Relaxed point defects in Ag2Sr2ZrS5 (C2/m)

Each is one defect in a periodic cell, named by the atoms that it adds and removes. Nearby atoms may have rearranged, and its site needn't be the most stable one. Unless it was free, the lattice is the bulk crystal's, which may come from another functional.

One S vacancy (Ag10S24Sr10Zr5, charge +2), loosely relaxed in r2SCAN:
49
Lattice="-5.1684 0 8.8921 -6.5118 9.7379 0.002 -6.5118 -9.7379 0.002" pbc="T T T"
S -8.159 -3.966 0.528
S -8.128 -0.004 0.457
S -8.161 3.963 0.527
S -1.64 -1.87 0.564
S -1.641 1.863 0.558
S -5.43 -5.986 2.345
Sr -9.901 -5.887 2.295
Sr -9.535 -2.005 2.304
Sr -3.437 0.003 2.331
Sr -9.553 2.008 2.31
Sr -9.903 5.891 2.301
S -5.42 6.006 2.343
S -5.815 -1.97 2.423
S -5.816 1.974 2.424
Ag -6.802 4.2 3.404
Ag -6.779 -4.171 3.457
Ag -7.018 -7.143 3.694
Ag -6.841 0.007 3.688
Ag -7.017 7.155 3.693
S -9.259 -0.004 4.414
S -9.15 -7.852 4.507
S -9.029 -3.93 4.486
S -9.022 3.927 4.489
S -9.154 7.85 4.506
Ag -5.106 2.196 4.94
Ag -5.103 -2.175 4.963
Ag -11.437 -4.011 5.181
Ag -11.421 3.979 5.192
Ag -11.177 0.009 6.001
S -5.966 0.003 6.277
S -12.482 -5.875 6.537
S -12.525 -2.053 6.462
S -12.542 2.055 6.482
S -12.485 5.868 6.529
Sr -8.317 -1.969 6.593
Sr -14.77 -0.003 6.623
Sr -8.31 1.967 6.591
Sr -8.378 -5.847 6.666
Sr -8.366 5.841 6.668
S -9.974 -3.904 8.428
S -9.933 0.001 8.411
S -9.978 3.899 8.425
S -16.503 -1.844 8.467
Zr -5.262 -0.01 8.533
S -16.505 1.835 8.481
Zr -11.648 -1.974 8.816
Zr -11.644 1.955 8.824
Zr -11.695 -5.897 8.876
Zr -11.696 5.878 8.872

One Ag vacancy (Ag9S25Sr10Zr5, charge -1), loosely relaxed in r2SCAN:
49
Lattice="-5.1684 0 8.8921 -6.5118 9.7379 0.002 -6.5118 -9.7379 0.002" pbc="T T T"
Zr -6.513 -5.855 0.016
Zr -6.511 5.857 0.015
Zr -13.001 0.004 0.05
S -8.191 -3.896 0.514
S -1.684 -1.948 0.506
S -8.227 -0.003 0.477
S -1.687 1.948 0.504
S -8.19 3.897 0.516
Sr -9.862 -5.838 2.286
Sr -9.872 -1.923 2.343
Sr -3.342 0.003 2.286
Sr -9.874 1.924 2.339
Sr -9.865 5.839 2.283
S -5.705 -5.869 2.423
S -5.652 -1.946 2.362
S -12.22 -0.004 2.441
S -5.65 1.949 2.361
S -5.7 5.871 2.422
Ag -6.831 0.007 3.549
Ag -6.683 -3.857 3.687
Ag -6.682 3.863 3.689
Ag -13.12 -1.87 3.879
Ag -13.114 1.872 3.872
S -9.095 -7.778 4.443
S -9.083 -3.912 4.449
S -9.122 0.002 4.443
S -9.083 3.912 4.447
S -9.099 7.778 4.441
Ag -5.003 -1.859 5.139
Ag -4.999 1.853 5.139
Ag -11.468 -3.919 5.229
Ag -11.468 3.916 5.229
S -12.504 -5.877 6.49
S -12.481 -1.905 6.46
S -5.999 0.001 6.539
S -12.482 1.908 6.459
S -12.505 5.878 6.49
Sr -8.3 -5.854 6.615
Sr -8.352 -1.912 6.564
Sr -14.817 -0.002 6.574
Sr -8.353 1.911 6.565
Sr -8.3 5.854 6.613
S -10.007 -3.904 8.375
S -16.493 -1.937 8.411
S -10.006 0.001 8.368
S -16.491 1.942 8.408
S -10.006 3.904 8.376
Zr -11.704 -1.924 8.816
Zr -11.705 1.925 8.817

One Sr vacancy (Ag10S25Sr9Zr5, charge -2), loosely relaxed in r2SCAN:
49
Lattice="-5.1684 0 8.8921 -6.5118 9.7379 0.002 -6.5118 -9.7379 0.002" pbc="T T T"
Zr -6.49 -5.877 0.023
Zr -6.491 5.872 0.015
S -8.218 -3.841 0.494
S -1.714 -1.942 0.491
S -8.202 -0.001 0.493
S -1.717 1.936 0.492
S -8.221 3.838 0.497
Sr -9.892 -5.809 2.234
Sr -9.891 5.812 2.236
Sr -9.913 -1.955 2.281
S -5.635 -1.942 2.331
Sr -3.32 -0.001 2.316
S -5.646 1.934 2.341
Sr -9.917 1.954 2.281
S -12.241 -0.001 2.393
S -5.786 -5.854 2.46
S -5.783 5.859 2.451
Ag -6.671 -3.717 3.729
Ag -6.61 -0.016 3.707
Ag -6.68 3.74 3.709
Ag -13.23 -1.853 3.882
Ag -13.236 1.842 3.877
S -9.152 -7.711 4.33
S -9.149 7.711 4.331
S -9.079 -3.912 4.41
S -9.062 0.002 4.376
S -9.08 3.912 4.412
Ag -11.467 -4.113 5.133
Ag -11.474 4.086 5.121
Ag -11.433 -0.005 5.208
Ag -4.831 -1.844 5.422
Ag -4.846 1.838 5.399
S -12.284 -2.03 6.413
S -12.289 2.022 6.417
S -12.604 -5.869 6.529
S -6.156 0.001 6.521
S -12.601 5.86 6.524
Sr -8.294 -6.023 6.571
Sr -8.434 -1.991 6.587
Sr -8.437 1.988 6.587
Sr -8.293 6.015 6.572
S -10 -3.972 8.39
S -16.551 -1.956 8.401
S -9.974 -0.001 8.401
S -16.547 1.954 8.399
S -10.004 3.966 8.396
Zr -11.737 -1.914 8.848
Zr -11.732 1.912 8.85
Zr -5.162 0 8.859

One Zr vacancy (Ag10S25Sr10Zr4, charge -4), relaxed in r2SCAN:
49
Lattice="-5.1684 0 8.8921 -6.5118 9.7379 0.002 -6.5118 -9.7379 0.002" pbc="T T T"
Zr -6.503 -1.977 0.01
Zr -6.509 5.938 0.005
S -1.781 -2.19 0.533
S -8.213 0.006 0.549
S -1.777 2.192 0.53
S -8.182 -3.834 0.563
S -8.184 3.837 0.557
Sr -3.186 0.004 2.151
Sr -9.878 -5.828 2.283
Sr -9.933 -1.921 2.27
Sr -9.928 1.93 2.277
Sr -9.884 5.838 2.291
S -5.688 -5.704 2.445
S -5.606 -1.845 2.379
S -12.147 0.015 2.365
S -5.592 1.859 2.353
S -5.688 5.701 2.451
Ag -13.41 -1.936 3.219
Ag -13.396 1.947 3.291
Ag -6.662 -3.622 3.792
Ag -6.647 3.604 3.804
Ag -6.509 0.06 3.992
S -9.102 -7.777 4.446
S -9.101 -3.882 4.449
S -9.094 0.002 4.45
S -9.092 3.887 4.447
S -9.081 7.782 4.448
Ag -11.686 -0.053 4.896
Ag -11.552 -3.596 5.085
Ag -11.536 3.626 5.095
Ag -4.801 -1.944 5.574
Ag -4.788 1.948 5.648
S -12.497 -5.695 6.444
S -12.496 5.712 6.449
S -12.597 -1.852 6.54
S -6.032 -0.009 6.524
S -12.583 1.849 6.513
Sr -8.303 -5.83 6.604
Sr -8.256 -1.927 6.619
Sr -8.252 1.929 6.625
Sr -8.311 5.832 6.613
Sr -15.009 0.001 6.742
S -10.004 -3.832 8.338
S -9.975 -0.001 8.343
S -10.006 3.84 8.332
S -16.409 -2.19 8.364
S -16.404 2.199 8.36
Zr -11.678 -5.932 8.89
Zr -11.685 1.983 8.881

One Zr vacancy (Ag10S25Sr10Zr4, charge -3, atomic moments summing to 0.7 μB), loosely relaxed in r2SCAN:
49
Lattice="-5.1684 0 8.8921 -6.5118 9.7379 0.002 -6.5118 -9.7379 0.002" pbc="T T T"
Zr -6.506 -5.962 0.007
S -8.173 -3.857 0.545
S -1.807 -2.141 0.549
S -8.209 -0.004 0.518
S -8.176 3.87 0.533
S -1.798 2.15 0.575
Sr -9.856 -1.971 2.237
Sr -3.385 0.015 2.205
Sr -9.827 1.995 2.245
Sr -9.923 -5.831 2.279
Sr -9.901 5.841 2.286
S -5.669 -5.757 2.433
S -5.674 -1.911 2.39
S -5.705 1.926 2.394
S -5.674 5.793 2.429
S -11.95 0.032 2.577
Ag -7.081 -7.87 2.941
Ag -7.073 7.939 2.877
Ag -6.617 -3.728 3.848
Ag -6.646 3.798 3.803
Ag -6.585 0.009 3.888
S -9.091 -3.891 4.431
S -9.09 0.002 4.444
S -9.077 7.794 4.437
S -9.113 -7.789 4.452
S -9.096 3.897 4.456
Ag -11.584 -0.004 5.017
Ag -11.535 -3.799 5.096
Ag -11.561 3.742 5.056
Ag -11.117 7.872 5.929
Ag -11.117 -7.932 6.009
S -6.236 -0.026 6.33
S -12.517 -5.788 6.464
S -12.489 -1.922 6.493
S -12.517 1.919 6.499
S -12.525 5.763 6.463
Sr -8.29 -5.837 6.604
Sr -8.364 -1.989 6.646
Sr -8.27 5.834 6.611
Sr -14.805 -0.007 6.68
Sr -8.333 1.978 6.652
S -16.393 -2.142 8.315
S -16.385 2.148 8.342
S -10.018 3.862 8.345
S -10.016 -3.866 8.357
S -9.982 0.011 8.368
Zr -11.683 -1.988 8.891
Zr -11.679 1.996 8.888
Zr -11.679 5.969 8.889

One interstitial S atom (Ag10S26Sr10Zr5, charge -2), loosely relaxed in r2SCAN:
51
Lattice="-5.1684 0 8.8921 -6.5118 9.7379 0.002 -6.5118 -9.7379 0.002" pbc="T T T"
Zr -6.422 5.848 0.307
S -8.047 -3.875 0.359
S -1.723 -1.822 0.437
S -1.665 1.956 0.361
S -8.154 -0.016 0.463
S -8.188 3.824 0.465
S -10.915 -4.331 1.438
Sr -9.719 -1.895 2.231
Sr -9.889 1.956 2.207
S -12.106 0.018 2.265
Sr -3.343 0.01 2.254
S -5.487 2.003 2.259
Sr -9.9 5.863 2.312
S -5.873 -5.849 2.386
S -5.739 -1.93 2.352
Sr -8.98 -5.931 2.503
S -7.035 6.04 2.801
Ag -6.862 3.596 3.511
Ag -6.646 0.168 3.598
Ag -6.554 -3.835 3.88
Ag -12.973 1.76 3.867
Ag -13.129 -1.445 3.955
S -9.061 0.02 4.374
S -9.249 3.815 4.392
S -9.017 -7.915 4.501
S -9.084 -3.827 4.521
S -9.229 7.878 4.474
Ag -11.616 -4.025 4.578
Ag -4.906 2.105 5.087
Ag -4.934 -2.037 5.458
Ag -11.466 3.869 5.504
Ag -11.159 -0.03 5.723
S -12.487 -5.762 6.393
S -12.549 -2.058 6.419
S -5.959 0.092 6.357
S -12.721 1.841 6.456
Sr -8.236 1.95 6.504
Sr -8.401 5.821 6.508
Sr -8.334 -5.844 6.611
Sr -8.245 -1.9 6.582
S -12.598 5.833 6.634
Sr -14.897 -0.062 6.664
S -10.103 3.693 7.956
S -9.893 -3.88 8.338
S -16.548 -1.865 8.317
S -9.941 -0.023 8.281
S -16.472 1.998 8.336
Zr -11.593 -5.79 8.764
Zr -11.658 -1.939 8.804
Zr -5.223 -0.014 8.797
Zr -11.628 2.003 8.771

One interstitial S atom (Ag10S26Sr10Zr5, charge -1, atomic moments summing to 0.7 μB), loosely relaxed in r2SCAN:
51
Lattice="-5.1684 0 8.8921 -6.5118 9.7379 0.002 -6.5118 -9.7379 0.002" pbc="T T T"
Zr -6.493 5.886 0.216
S -8.137 -3.88 0.349
S -1.67 1.935 0.348
S -1.731 -1.833 0.418
S -8.157 -0.01 0.45
S -8.176 3.853 0.453
S -4.664 5.355 1.717
Sr -9.736 -1.921 2.22
S -12.093 0.027 2.239
Sr -3.362 0.015 2.241
Sr -9.875 1.959 2.198
S -5.731 -1.944 2.332
S -5.564 1.979 2.294
Sr -9.911 5.848 2.262
S -5.874 -5.86 2.374
Sr -9.003 -5.935 2.472
S -6.923 6.103 2.8
Ag -6.637 0.086 3.645
Ag -6.889 3.592 3.591
Ag -6.514 -3.848 3.867
Ag -12.967 1.763 3.863
Ag -13.124 -1.352 3.974
S -9.071 0.022 4.357
S -9.258 3.848 4.369
S -9.182 7.843 4.413
S -9 -7.916 4.481
S -9.032 -3.828 4.498
Ag -11.547 -4.037 4.671
Ag -4.889 2.085 5.072
Ag -4.881 -2.029 5.423
Ag -11.424 3.842 5.555
Ag -11.151 -0.012 5.715
S -5.936 0.077 6.349
S -12.486 -5.778 6.378
S -12.523 -2.058 6.397
S -12.696 1.858 6.477
Sr -8.243 1.954 6.496
Sr -8.372 5.824 6.469
Sr -8.325 -5.839 6.593
Sr -8.251 -1.894 6.563
Sr -14.887 -0.066 6.648
S -12.581 5.845 6.595
S -10.048 3.783 8.046
S -9.939 -3.885 8.326
S -16.537 -1.926 8.33
S -9.957 -0.008 8.293
S -16.485 1.995 8.323
Zr -11.606 -5.799 8.768
Zr -11.693 -1.934 8.805
Zr -5.212 0.004 8.788
Zr -11.601 2.011 8.792

One interstitial Ag atom (Ag11S25Sr10Zr5, charge +1), loosely relaxed in r2SCAN:
51
Lattice="-5.1684 0 8.8921 -6.5118 9.7379 0.002 -6.5118 -9.7379 0.002" pbc="T T T"
Zr -6.47 -1.99 0.045
Zr -6.457 1.938 0.008
Zr -6.47 5.864 0.01
Zr -12.979 0.05 0.053
S -8.173 -3.878 0.522
S -1.686 -1.987 0.512
S -8.187 0.03 0.53
S -1.663 1.928 0.519
S -8.127 3.899 0.576
Sr -9.711 -5.845 2.167
Sr -9.856 -1.937 2.266
Sr -3.348 -0.012 2.258
Sr -9.901 1.977 2.312
Sr -9.914 5.816 2.314
S -5.731 -5.846 2.387
S -5.555 2.024 2.397
S -5.548 5.764 2.391
S -5.695 -2.021 2.468
S -12.194 0.073 2.463
Ag -7.042 0.054 3.032
Ag -7.069 7.741 2.961
Ag -6.72 -4.013 3.818
Ag -13.208 2.053 3.835
Ag -6.66 3.908 3.804
S -9.084 3.892 4.402
S -9.125 -7.755 4.511
S -9.13 -3.926 4.514
S -9.083 -0.021 4.457
S -9.07 7.814 4.455
Ag -11.697 -3.247 4.825
Ag -5.122 1.288 4.855
Ag -5.024 -1.723 5.045
Ag -11.546 -0.252 5.037
Ag -10.683 -5.833 5.245
Ag -11.382 3.881 5.32
S -12.392 1.861 6.481
S -12.376 5.914 6.477
S -12.677 -5.843 6.56
Sr -8.349 -1.96 6.588
S -12.602 -1.909 6.601
Sr -14.859 0.012 6.595
S -6.087 -0.046 6.602
Sr -8.375 1.913 6.589
Sr -8.388 5.869 6.587
Sr -8.021 -5.845 6.772
S -9.975 -3.926 8.358
S -16.49 -1.905 8.438
S -9.981 -0.039 8.435
S -16.488 1.975 8.361
S -9.967 3.895 8.374
Zr -11.649 -5.837 8.858

One interstitial Sr atom (Ag10S25Sr11Zr5, charge +2), loosely relaxed in r2SCAN:
51
Lattice="-5.1684 0 8.8921 -6.5118 9.7379 0.002 -6.5118 -9.7379 0.002" pbc="T T T"
S -1.785 -1.897 0.39
S -8.296 3.861 0.383
S -8.269 -0.071 0.503
S -1.772 2.025 0.505
S -8.172 -3.89 0.726
Sr -10.2 -1.935 2.245
Sr -3.307 0.067 2.232
Sr -9.806 1.88 2.195
Sr -9.576 5.849 2.167
Sr -10.211 -5.84 2.252
S -5.397 -5.847 2.278
S -5.391 -1.932 2.293
S -6.049 5.85 2.327
S -12.41 0.032 2.438
S -5.91 1.937 2.443
Ag -7.167 -7.449 2.988
Ag -7.097 -0.333 3.086
Sr -6.947 -3.887 3.51
Ag -13.27 -1.947 3.803
Ag -6.746 3.931 3.834
S -9.17 -7.77 4.408
S -9.492 -3.891 4.408
S -9.164 -0.012 4.386
S -9.176 3.928 4.497
S -9.161 7.715 4.539
Ag -11.585 3.099 4.798
Ag -4.995 -1.231 4.943
Ag -11.598 0.163 5.031
Ag -5.1 1.713 5.009
Ag -10.724 5.765 5.286
Ag -11.663 -3.92 5.416
S -6.311 -3.863 6.397
S -12.546 -5.957 6.493
S -12.504 -1.846 6.495
S -6.221 0.057 6.549
S -12.689 1.898 6.541
Sr -8.527 -5.885 6.586
Sr -8.557 -1.893 6.576
Sr -14.928 -0.005 6.578
Sr -8.454 1.957 6.567
Sr -8.111 5.854 6.879
S -10.079 -3.894 8.346
S -10.108 3.942 8.307
S -10.105 7.761 8.311
S -10.064 0.077 8.389
S -16.587 1.881 8.369
Zr -11.821 5.853 8.78
Zr -11.706 -5.893 8.86
Zr -11.696 -1.895 8.879
Zr -5.229 -0.031 8.874
Zr -11.74 1.985 8.881

One interstitial Zr atom (Ag10S25Sr10Zr6, charge +4), loosely relaxed in r2SCAN:
51
Lattice="-5.1684 0 8.8921 -6.5118 9.7379 0.002 -6.5118 -9.7379 0.002" pbc="T T T"
Zr -6.344 -5.842 0.045
Zr -6.414 -1.902 0.097
Zr -12.931 -0.053 0.095
S -8.086 -3.843 0.38
S -1.581 1.895 0.364
S -8.178 3.888 0.55
S -8.146 0.095 0.631
S -8.12 7.689 0.632
Sr -9.473 -5.843 1.726
Sr -3.243 -0.021 2.236
Sr -9.816 -1.941 2.265
Sr -10.053 1.922 2.398
Sr -10.009 5.875 2.387
S -5.896 -5.836 2.48
S -5.774 -1.908 2.543
S -12.316 -0.023 2.55
S -5.415 2.163 2.546
S -5.461 5.625 2.552
Ag -7.314 3.856 2.925
Ag -7.055 0.319 3.098
Ag -13.408 -2.218 3.346
Ag -6.792 -3.851 3.822
Ag -13.339 1.928 3.821
Zr -11.191 -5.831 4.37
S -9.269 -7.535 4.519
S -9.257 -4.155 4.508
S -9.063 -0.122 4.501
S -9.134 3.894 4.515
S -9.073 7.886 4.473
Ag -4.902 0.996 4.966
Ag -4.989 -1.878 5.132
Ag -11.494 -0.093 5.138
Ag -11.525 3.871 5.188
Ag -11.224 -2.951 5.252
S -12.397 -5.828 6.415
S -12.477 1.917 6.502
Sr -8.289 1.89 6.537
S -12.452 5.852 6.501
Sr -8.31 5.896 6.551
Sr -8.278 -1.972 6.722
S -12.642 -1.776 6.688
S -6.056 -0.141 6.659
Sr -14.893 0.035 6.66
Sr -8.164 -5.847 6.817
S -9.996 3.887 8.325
S -9.94 -3.889 8.431
S -16.453 1.947 8.441
S -16.458 -1.982 8.479
S -9.949 0.03 8.47
Zr -11.663 1.938 8.841
Zr -11.655 5.823 8.852

S in place of one Ag atom (Ag9S26Sr10Zr5, charge +3), loosely relaxed in r2SCAN:
50
Lattice="-5.1684 0 8.8921 -6.5118 9.7379 0.002 -6.5118 -9.7379 0.002" pbc="T T T"
Zr -6.391 -1.87 0.23
Zr -6.374 1.924 0.227
S -8.171 -3.776 0.384
S -8.171 3.785 0.386
S -1.675 -1.986 0.473
S -1.675 1.982 0.473
S -8.152 0.008 0.578
Sr -9.936 -1.985 2.171
Sr -9.942 1.983 2.164
Sr -9.791 -5.82 2.326
S -12.168 -0.001 2.256
Sr -3.263 -0.002 2.323
Sr -9.829 5.814 2.324
S -5.708 -5.75 2.375
S -5.66 5.726 2.351
S -5.63 -1.952 2.53
S -5.623 1.957 2.526
Ag -6.961 7.712 3.088
Ag -13.436 1.979 3.2
Ag -6.72 -3.851 3.806
Ag -6.72 3.87 3.792
Ag -6.207 0.006 3.97
S -9.136 -3.783 4.418
S -9.131 3.779 4.409
S -9.013 -7.809 4.501
S -8.993 7.806 4.493
S -9.747 -0.002 4.811
Ag -11.609 -3.725 5.028
Ag -11.578 3.729 5.064
S -11.724 -0.006 5.338
Ag -4.782 -2.098 5.483
Ag -4.81 2.066 5.486
S -12.489 -5.674 6.437
S -6.187 -0.017 6.396
S -12.203 1.691 6.431
S -12.497 5.666 6.438
Sr -8.444 -5.778 6.542
S -12.184 -1.722 6.454
Sr -8.43 5.78 6.54
Sr -14.886 -0.008 6.647
Sr -8.34 -2.037 6.696
Sr -8.319 2.027 6.692
S -10.034 -7.77 8.293
S -10.047 7.783 8.298
S -9.991 -3.856 8.439
S -9.985 3.855 8.418
S -9.909 0.006 8.509
Zr -5.171 0.038 8.817
Zr -11.693 -5.752 8.871
Zr -11.697 5.804 8.865

S in place of one Ag atom (Ag9S26Sr10Zr5, charge +1), loosely relaxed in r2SCAN:
50
Lattice="-5.1684 0 8.8921 -6.5118 9.7379 0.002 -6.5118 -9.7379 0.002" pbc="T T T"
Zr -6.513 -9.711 0.024
Zr -6.394 -1.896 0.192
Zr -6.371 1.94 0.198
S -8.143 -3.823 0.446
S -1.664 -1.957 0.471
S -1.671 1.951 0.474
S -8.144 3.829 0.454
S -8.114 0.011 0.551
Sr -9.788 -5.808 2.279
Sr -9.786 -1.932 2.34
S -12.036 -0.013 2.318
Sr -3.347 -0.002 2.31
Sr -9.8 1.925 2.333
Sr -9.833 5.803 2.279
S -5.669 -5.798 2.404
S -5.608 5.775 2.378
S -5.643 -1.975 2.516
S -5.631 1.982 2.521
Ag -13.408 -1.962 3.166
Ag -13.37 1.883 3.261
Ag -6.719 0.01 3.724
Ag -6.742 -3.986 3.793
Ag -6.745 4.028 3.781
S -9.044 -7.754 4.419
S -9.035 7.758 4.412
S -9.139 -3.884 4.485
S -9.027 -0.001 4.474
S -9.14 3.88 4.465
Ag -11.562 -3.616 5.192
Ag -4.941 -2.072 5.185
Ag -4.955 2.06 5.183
Ag -11.559 3.603 5.193
S -12.273 0.014 5.521
S -12.44 5.701 6.449
S -12.455 -5.712 6.454
Sr -8.24 -1.927 6.547
S -5.741 -0.009 6.458
Sr -8.24 1.924 6.546
Sr -8.401 -5.83 6.585
S -12.569 -1.778 6.612
Sr -15.149 -0.002 6.554
S -12.58 1.771 6.618
Sr -8.4 5.827 6.575
S -9.953 -3.843 8.383
S -16.496 -2.008 8.417
S -9.951 0.005 8.394
S -16.49 2.02 8.416
S -9.942 3.839 8.371
Zr -11.623 -5.783 8.884
Zr -11.627 5.812 8.879

S in place of one Sr atom (Ag10S26Sr9Zr5, charge -2), loosely relaxed in r2SCAN:
50
Lattice="-5.1684 0 8.8921 -6.5118 9.7379 0.002 -6.5118 -9.7379 0.002" pbc="T T T"
Zr -6.501 -5.868 0.05
Zr -6.614 1.922 0.012
Zr -6.496 5.865 0.02
S -8.215 -3.867 0.517
S -1.732 -1.938 0.502
S -1.71 1.927 0.526
S -8.249 3.886 0.527
S -8.182 0.173 0.859
Sr -9.945 5.85 2.247
Sr -9.788 -5.811 2.26
Sr -9.891 -1.92 2.333
S -5.701 -1.918 2.32
Sr -3.306 -0.017 2.326
Sr -9.987 1.996 2.34
S -5.468 1.989 2.29
S -12.24 0.019 2.428
S -5.701 5.809 2.442
S -5.832 -5.802 2.496
Ag -6.91 3.58 3.444
Ag -13.361 -1.959 3.579
Ag -6.617 0.126 3.589
Ag -6.73 -3.657 3.768
Ag -13.304 1.898 3.82
S -9.173 -7.743 4.403
S -8.988 0.015 4.444
S -9.106 3.956 4.449
S -9.166 7.703 4.356
S -9.128 -3.882 4.498
Ag -11.507 -4.561 4.964
Ag -11.387 0.162 5.042
Ag -11.544 4.014 5.11
Ag -4.963 2.075 5.315
Ag -4.879 -1.749 5.362
S -11.94 -2.181 6.095
S -6.107 0.067 6.534
S -12.302 2.004 6.46
S -12.549 5.881 6.509
Sr -8.296 -6.014 6.594
S -12.728 -5.869 6.625
Sr -8.378 -1.952 6.642
Sr -8.49 1.978 6.621
Sr -8.354 6.018 6.609
S -13.428 -1.149 7.137
S -10.021 -3.964 8.388
S -10.047 -0.012 8.383
S -16.555 1.98 8.428
S -10.02 3.984 8.392
S -16.575 -1.948 8.463
Zr -11.767 -1.933 8.775
Zr -5.156 0.007 8.852

S in place of one Sr atom (Ag10S26Sr9Zr5, charge +1, atomic moments summing to 0.7 μB), loosely relaxed in r2SCAN:
50
Lattice="-5.1684 0 8.8921 -6.5118 9.7379 0.002 -6.5118 -9.7379 0.002" pbc="T T T"
Zr -6.465 5.875 0.005
S -1.676 -1.978 0.549
S -8.153 0.007 0.55
S -1.68 1.962 0.532
S -8.142 -3.83 0.56
S -8.144 3.828 0.579
Sr -3.288 0.005 2.147
Sr -9.826 -5.757 2.159
Sr -9.872 5.765 2.162
Sr -9.914 -1.951 2.37
Sr -9.937 1.962 2.367
S -5.729 -5.831 2.462
S -5.472 -1.952 2.47
S -12.304 0.002 2.494
S -5.443 2.023 2.45
S -5.678 5.832 2.467
Ag -7.024 0.113 2.922
Ag -6.795 -3.783 3.58
Ag -13.276 -2.034 3.701
Ag -13.319 2.027 3.693
Ag -6.742 3.896 3.696
S -9.064 -4.11 4.51
S -9.026 -0.009 4.462
S -9.09 4.082 4.484
S -9.035 8.068 4.735
S -9.054 -8.124 4.751
Ag -5.264 1.726 4.989
Ag -5.178 -1.854 5.077
Ag -11.482 -0.013 5.129
Ag -11.527 3.971 5.139
Ag -11.458 -3.946 5.247
S -15.188 -0.029 5.914
S -12.481 -5.906 6.489
S -12.32 -1.957 6.507
S -12.278 1.984 6.496
S -12.464 5.876 6.517
Sr -8.358 -1.999 6.614
S -6.055 -0.014 6.558
Sr -8.392 1.984 6.602
Sr -8.2 -5.96 6.774
Sr -8.222 5.925 6.768
S -9.971 -3.954 8.412
S -9.948 0 8.431
S -9.959 3.951 8.42
S -16.498 -1.966 8.501
S -16.501 1.956 8.483
Zr -11.645 -5.891 8.867
Zr -11.648 -1.923 8.888
Zr -18.092 -0.003 8.872
Zr -11.654 1.927 8.884

S in place of one Zr atom (Ag10S26Sr10Zr4, charge -2), loosely relaxed in r2SCAN:
50
Lattice="-5.1684 0 8.8921 -6.5118 9.7379 0.002 -6.5118 -9.7379 0.002" pbc="T T T"
Zr -6.559 1.998 0.018
Zr -6.712 -5.723 0.135
S -1.755 -2.132 0.525
S -8.29 3.795 0.535
S -8.226 -3.784 0.619
S -8.247 -0.051 0.561
S -1.836 2.224 0.585
Sr -3.238 -0.016 2.193
Sr -10.017 -5.824 2.328
S -5.512 -1.954 2.346
Sr -9.786 5.819 2.315
S -5.598 -5.693 2.44
Sr -9.952 -1.938 2.352
Sr -9.82 1.919 2.427
S -5.738 1.859 2.45
S -5.775 5.806 2.47
S -12.027 0.057 2.559
Ag -7.033 -7.713 2.918
Ag -13.389 -1.796 3.434
Ag -6.857 3.86 3.641
Ag -6.691 -0.305 3.735
Ag -6.608 -3.546 3.908
S -9.095 -3.885 4.437
S -9.046 -7.836 4.457
S -9.12 7.761 4.483
S -8.935 -0.009 4.628
S -9.161 3.865 4.565
Ag -11.591 0.057 5.029
Ag -4.995 2.039 4.965
Ag -11.711 3.625 4.973
Ag -11.54 -3.885 5.132
Ag -11.201 7.681 5.923
S -12.445 -5.857 6.519
Sr -8.398 -5.867 6.531
S -12.457 -1.936 6.497
S -5.829 0.199 6.524
S -12.56 1.886 6.548
S -12.598 5.684 6.47
Sr -8.209 5.774 6.589
Sr -8.313 -1.994 6.736
Sr -14.819 -0.064 6.651
Sr -8.325 1.979 6.729
S -17.467 0.365 8.129
S -10.02 -7.553 8.406
S -10.039 -3.883 8.374
S -9.998 0.014 8.408
S -10.058 3.805 8.401
S -9.824 7.349 8.365
Zr -11.661 -1.914 8.883
Zr -11.721 5.909 8.883

S in place of one Zr atom (Ag10S26Sr10Zr4, charge -1, atomic moments summing to 0.8 μB), loosely relaxed in r2SCAN:
50
Lattice="-5.1684 0 8.8921 -6.5118 9.7379 0.002 -6.5118 -9.7379 0.002" pbc="T T T"
Zr -6.476 -1.907 0.016
Zr -6.722 -5.716 0.116
S -1.755 -2.131 0.526
S -8.293 3.798 0.515
S -8.22 -3.78 0.625
S -8.244 -0.043 0.559
S -1.846 2.232 0.585
Sr -3.267 -0.016 2.181
Sr -10.01 -5.813 2.327
Sr -9.812 5.815 2.298
S -5.545 -1.962 2.389
Sr -9.928 -1.931 2.357
Sr -9.805 1.913 2.431
S -5.722 1.87 2.436
S -5.601 -5.754 2.46
S -5.795 5.828 2.499
S -12.059 0.06 2.605
Ag -7.059 -7.713 2.912
Ag -13.455 -1.793 3.314
Ag -6.872 3.826 3.567
Ag -6.707 -0.222 3.697
Ag -6.63 -3.652 3.846
S -9.099 -3.884 4.442
S -9.042 -7.856 4.464
S -9.106 7.757 4.485
S -8.947 -0.009 4.623
S -9.134 3.874 4.558
Ag -11.607 -0.055 5.048
Ag -4.988 2.049 4.973
Ag -11.533 -3.916 5.147
Ag -11.657 3.748 5.051
Ag -11.183 7.706 5.907
S -12.437 -5.863 6.518
Sr -8.382 -5.862 6.531
S -12.439 -1.952 6.507
S -5.797 0.2 6.544
S -12.504 1.884 6.5
S -12.586 5.725 6.469
Sr -8.203 5.782 6.607
Sr -8.321 -1.992 6.729
Sr -14.814 -0.062 6.678
Sr -8.329 1.976 6.73
S -17.486 0.37 8.171
S -10.01 -7.564 8.408
S -10.036 -3.888 8.396
S -9.997 0.008 8.416
S -10.07 3.817 8.408
S -9.819 7.356 8.378
Zr -11.744 1.998 8.893
Zr -11.707 5.915 8.888
